Relaxed structures from a DFT study of Mo(cyclo[CCHCHCHCH])(CO)2(NO) adsorbed on Mo(321)

They can include metastable forms and reference structures, such as a clean host or a free molecule. Learned potentials proposed many of the starting structures, and made any amorphous part.

A slab (C7H4Mo100NO3), relaxed in rev-vdW-DF2 with the first 45 atoms held:
115
Lattice="13.6343 0 0 -5.9991 12.2436 0 0 0 25" pbc="T T F"
Mo 0 0 6
Mo 2.363 1.36 6
Mo 4.727 2.721 6
Mo 7.09 4.081 6
Mo 9.453 5.442 6
Mo -1.818 6.802 6
Mo 0.545 8.162 6
Mo 2.909 9.523 6
Mo 5.272 10.883 6
Mo 9.271 0.291 6.841
Mo 11.635 1.652 6.841
Mo 0.364 3.012 6.841
Mo 2.727 4.373 6.841
Mo 5.09 5.733 6.841
Mo 7.453 7.093 6.841
Mo -3.818 8.454 6.841
Mo -1.454 9.814 6.841
Mo 0.909 11.175 6.841
Mo 4.908 0.583 7.683
Mo 7.272 1.943 7.683
Mo 9.635 3.304 7.683
Mo -1.636 4.664 7.683
Mo 0.727 6.025 7.683
Mo 3.09 7.385 7.683
Mo 5.454 8.745 7.683
Mo 7.817 10.106 7.683
Mo -3.454 11.466 7.683
Mo 0.545 0.875 8.525
Mo 2.909 2.235 8.525
Mo 5.272 3.595 8.525
Mo 7.635 4.956 8.525
Mo 9.998 6.316 8.525
Mo -1.272 7.677 8.525
Mo 1.091 9.037 8.525
Mo 3.454 10.397 8.525
Mo 5.817 11.758 8.525
Mo 9.817 1.166 9.366
Mo 12.18 2.526 9.366
Mo 0.909 3.887 9.366
Mo 3.272 5.247 9.366
Mo 5.636 6.608 9.366
Mo 7.999 7.968 9.366
Mo -3.272 9.328 9.366
Mo -0.909 10.689 9.366
Mo 1.454 12.049 9.366
Mo 3.09 0.124 10.215
Mo 5.454 1.464 10.195
Mo 7.829 2.835 10.191
Mo 10.186 4.189 10.205
Mo -1.073 5.558 10.208
Mo 1.283 6.914 10.214
Mo 3.646 8.276 10.23
Mo 6.001 9.635 10.224
Mo -5.271 10.998 10.216
Mo 12.383 0.425 11.069
Mo 1.114 1.774 11.064
Mo 3.494 3.132 11.081
Mo 5.853 4.502 11.084
Mo 8.202 5.877 11.063
Mo -3.047 7.224 11.055
Mo -0.685 8.588 11.082
Mo 1.672 9.93 11.074
Mo 4.033 11.304 11.081
Mo 8.017 0.675 11.888
Mo 10.368 2.054 11.943
Mo -0.882 3.435 11.886
Mo 1.5 4.78 11.911
Mo 3.85 6.153 11.907
Mo 6.184 7.525 11.924
Mo 8.563 8.865 11.904
Mo -2.718 10.222 11.902
Mo -0.357 11.58 11.896
Mo 6.069 2.298 12.676
Mo 3.609 0.971 12.752
Mo 8.442 3.765 12.776
Mo 10.778 5.094 12.755
Mo -0.508 6.434 12.765
Mo 1.866 7.799 12.778
Mo 4.162 9.155 12.799
Mo 6.537 10.499 12.775
Mo -4.749 11.859 12.753
Mo 12.879 1.256 13.5
Mo 1.507 2.628 13.481
Mo 8.724 6.738 13.451
Mo -2.541 8.051 13.477
Mo -0.211 9.466 13.495
Mo 2.167 10.817 13.484
Mo 4.555 12.137 13.5
Mo 3.991 3.844 13.584
Mo 6.352 5.351 13.557
Mo -0.378 4.258 14.245
Mo 2.032 5.584 14.221
Mo 6.726 8.344 14.216
Mo -4.538 9.701 14.236
Mo -2.286 10.994 14.237
Mo 6.141 0.25 14.345
Mo 10.931 2.983 14.266
Mo 4.384 6.804 14.316
Mo 8.415 1.479 14.36
C 4.658 2.006 14.51
N 8.207 3.445 14.825
O 4.099 0.812 15.028
Mo 6.249 3.133 15.499
O 9.355 3.048 15.627
C 5.397 5.354 15.838
H 3.484 4.188 16.276
H 7.556 5.784 16.325
C 6.804 1.388 16.359
C 4.539 4.359 16.501
C 6.653 5.215 16.551
O 6.921 0.578 17.226
C 5.252 3.656 17.508
C 6.589 4.183 17.526
H 4.852 2.891 18.169
H 7.393 3.873 18.189

A slab (C7H4Mo100NO3), relaxed in rev-vdW-DF2 with the first 45 atoms held:
115
Lattice="13.6343 0 0 -5.9991 12.2436 0 0 0 25" pbc="T T F"
Mo 0 0 6
Mo 2.363 1.36 6
Mo 4.727 2.721 6
Mo 7.09 4.081 6
Mo 9.453 5.442 6
Mo -1.818 6.802 6
Mo 0.545 8.162 6
Mo 2.909 9.523 6
Mo 5.272 10.883 6
Mo 9.271 0.291 6.841
Mo 11.635 1.652 6.841
Mo 0.364 3.012 6.841
Mo 2.727 4.373 6.841
Mo 5.09 5.733 6.841
Mo 7.453 7.093 6.841
Mo -3.818 8.454 6.841
Mo -1.454 9.814 6.841
Mo 0.909 11.175 6.841
Mo 4.908 0.583 7.683
Mo 7.272 1.943 7.683
Mo 9.635 3.304 7.683
Mo -1.636 4.664 7.683
Mo 0.727 6.025 7.683
Mo 3.09 7.385 7.683
Mo 5.454 8.745 7.683
Mo 7.817 10.106 7.683
Mo -3.454 11.466 7.683
Mo 0.545 0.875 8.525
Mo 2.909 2.235 8.525
Mo 5.272 3.595 8.525
Mo 7.635 4.956 8.525
Mo 9.998 6.316 8.525
Mo -1.272 7.677 8.525
Mo 1.091 9.037 8.525
Mo 3.454 10.397 8.525
Mo 5.817 11.758 8.525
Mo 9.817 1.166 9.366
Mo 12.18 2.526 9.366
Mo 0.909 3.887 9.366
Mo 3.272 5.247 9.366
Mo 5.636 6.608 9.366
Mo 7.999 7.968 9.366
Mo -3.272 9.328 9.366
Mo -0.909 10.689 9.366
Mo 1.454 12.049 9.366
Mo 3.096 0.099 10.186
Mo 5.467 1.467 10.172
Mo 7.84 2.833 10.186
Mo 10.21 4.197 10.221
Mo -1.066 5.551 10.239
Mo 1.278 6.92 10.223
Mo 3.634 8.279 10.219
Mo 5.993 9.629 10.211
Mo -5.28 10.973 10.167
Mo 1.097 1.764 11.015
Mo 12.39 0.411 11.076
Mo 3.462 3.166 11.081
Mo 5.842 4.524 11.085
Mo 8.221 5.862 11.082
Mo -3.045 7.218 11.089
Mo -0.696 8.586 11.084
Mo 1.658 9.963 11.072
Mo 4.014 11.308 11.06
Mo 8.028 0.699 11.926
Mo 10.421 2.071 11.915
Mo -0.841 3.403 11.937
Mo 3.853 6.179 11.918
Mo 6.219 7.491 11.908
Mo 8.564 8.861 11.901
Mo -2.723 10.215 11.874
Mo -0.36 11.595 11.924
Mo 1.501 4.823 11.952
Mo 3.7 0.995 12.644
Mo 6.045 2.385 12.643
Mo 6.503 10.457 12.706
Mo -4.735 11.84 12.671
Mo 8.42 3.707 12.757
Mo 10.794 5.062 12.797
Mo -0.508 6.418 12.811
Mo 1.801 7.855 12.793
Mo 4.152 9.161 12.78
Mo 1.644 2.415 13.534
Mo 8.723 6.682 13.5
Mo -2.574 8.098 13.499
Mo -0.196 9.49 13.507
Mo 2.124 10.818 13.515
Mo 4.511 12.115 13.48
Mo 12.828 1.166 13.586
Mo 6.41 5.243 13.579
Mo 3.927 3.994 13.688
Mo 8.538 1.538 14.247
Mo 10.985 2.9 14.248
Mo 4.34 7.018 14.202
Mo 6.747 8.339 14.212
Mo -4.655 9.682 14.243
Mo -0.288 4.178 14.312
Mo 2.038 5.782 14.29
Mo -2.31 11.205 14.254
Mo 6.118 0.49 14.447
C 2.054 0.465 14.492
C 5.342 2.657 14.641
O -5.194 12.107 14.77
N 2.541 3.406 15.12
O 5.61 3.91 15.138
Mo 3.581 1.567 15.491
O 1.441 4.304 15.666
H -2.132 10.866 16.434
C 5.268 0.451 16.451
C -1.962 11.944 16.677
C 5.098 1.656 17.254
H 5.815 2.471 17.316
C 3.134 0.467 17.495
H 2.132 0.177 17.806
C 3.816 1.666 17.858
H 3.394 2.47 18.457

A slab (C7H4Mo100NO3), relaxed in rev-vdW-DF2 with the first 45 atoms held:
115
Lattice="13.6343 0 0 -5.9991 12.2436 0 0 0 25" pbc="T T F"
Mo 0 0 6
Mo 2.363 1.36 6
Mo 4.727 2.721 6
Mo 7.09 4.081 6
Mo 9.453 5.442 6
Mo -1.818 6.802 6
Mo 0.545 8.162 6
Mo 2.909 9.523 6
Mo 5.272 10.883 6
Mo 9.271 0.291 6.841
Mo 11.635 1.652 6.841
Mo 0.364 3.012 6.841
Mo 2.727 4.373 6.841
Mo 5.09 5.733 6.841
Mo 7.453 7.093 6.841
Mo -3.818 8.454 6.841
Mo -1.454 9.814 6.841
Mo 0.909 11.175 6.841
Mo 4.908 0.583 7.683
Mo 7.272 1.943 7.683
Mo 9.635 3.304 7.683
Mo -1.636 4.664 7.683
Mo 0.727 6.025 7.683
Mo 3.09 7.385 7.683
Mo 5.454 8.745 7.683
Mo 7.817 10.106 7.683
Mo -3.454 11.466 7.683
Mo 0.545 0.875 8.525
Mo 2.909 2.235 8.525
Mo 5.272 3.595 8.525
Mo 7.635 4.956 8.525
Mo 9.998 6.316 8.525
Mo -1.272 7.677 8.525
Mo 1.091 9.037 8.525
Mo 3.454 10.397 8.525
Mo 5.817 11.758 8.525
Mo 9.817 1.166 9.366
Mo 12.18 2.526 9.366
Mo 0.909 3.887 9.366
Mo 3.272 5.247 9.366
Mo 5.636 6.608 9.366
Mo 7.999 7.968 9.366
Mo -3.272 9.328 9.366
Mo -0.909 10.689 9.366
Mo 1.454 12.049 9.366
Mo 3.1 0.11 10.219
Mo 5.453 1.455 10.18
Mo 7.815 2.817 10.183
Mo 10.186 4.193 10.221
Mo -1.095 5.549 10.213
Mo 1.28 6.917 10.212
Mo 3.632 8.281 10.213
Mo 6.011 9.637 10.213
Mo -5.264 10.997 10.219
Mo 5.85 4.496 11.036
Mo 12.398 0.427 11.069
Mo 1.132 1.777 11.057
Mo 3.494 3.131 11.079
Mo 8.193 5.881 11.06
Mo -3.074 7.219 11.105
Mo -0.723 8.578 11.086
Mo 1.656 9.938 11.068
Mo 4.034 11.307 11.089
Mo 6.165 7.543 11.835
Mo 7.994 0.701 11.874
Mo -0.854 3.432 11.889
Mo 1.492 4.793 11.891
Mo 3.848 6.128 11.89
Mo 8.59 8.897 11.917
Mo -2.697 10.225 11.91
Mo -0.347 11.595 11.903
Mo 10.37 2.058 11.954
Mo 8.376 3.707 12.677
Mo -0.504 6.416 12.748
Mo 3.657 0.965 12.776
Mo 6.018 2.351 12.758
Mo 10.735 5.056 12.816
Mo 1.857 7.794 12.762
Mo 4.191 9.161 12.755
Mo 6.557 10.515 12.79
Mo -4.704 11.877 12.787
Mo 12.916 1.236 13.492
Mo 1.618 2.605 13.478
Mo 3.93 3.977 13.512
Mo 8.644 6.706 13.516
Mo -0.226 9.383 13.486
Mo 2.157 10.8 13.482
Mo 4.509 12.177 13.492
Mo 6.333 5.359 13.6
Mo -2.506 7.951 13.689
Mo 6.177 0.067 14.244
Mo -0.27 4.248 14.235
Mo 2.052 5.62 14.243
Mo 6.662 8.423 14.24
Mo -4.492 9.724 14.214
Mo -2.181 11.018 14.245
Mo 11.081 2.924 14.32
Mo 4.336 6.914 14.311
Mo 8.443 1.583 14.402
C 6.673 3.406 14.463
C 10.279 5.813 14.964
Mo 8.752 4.437 15.141
O -2.615 6.737 15.469
O 7.095 3.131 15.682
C 7.523 6.109 15.655
N 9.738 2.686 15.779
C 6.027 6.029 15.849
C 7.925 7.454 16.078
C 5.598 7.41 16.229
O 9.235 1.519 16.284
H 8.955 7.717 16.336
H 5.627 5.168 16.396
C 6.783 8.207 16.483
H 4.669 7.626 16.776
H 6.795 9.153 17.024
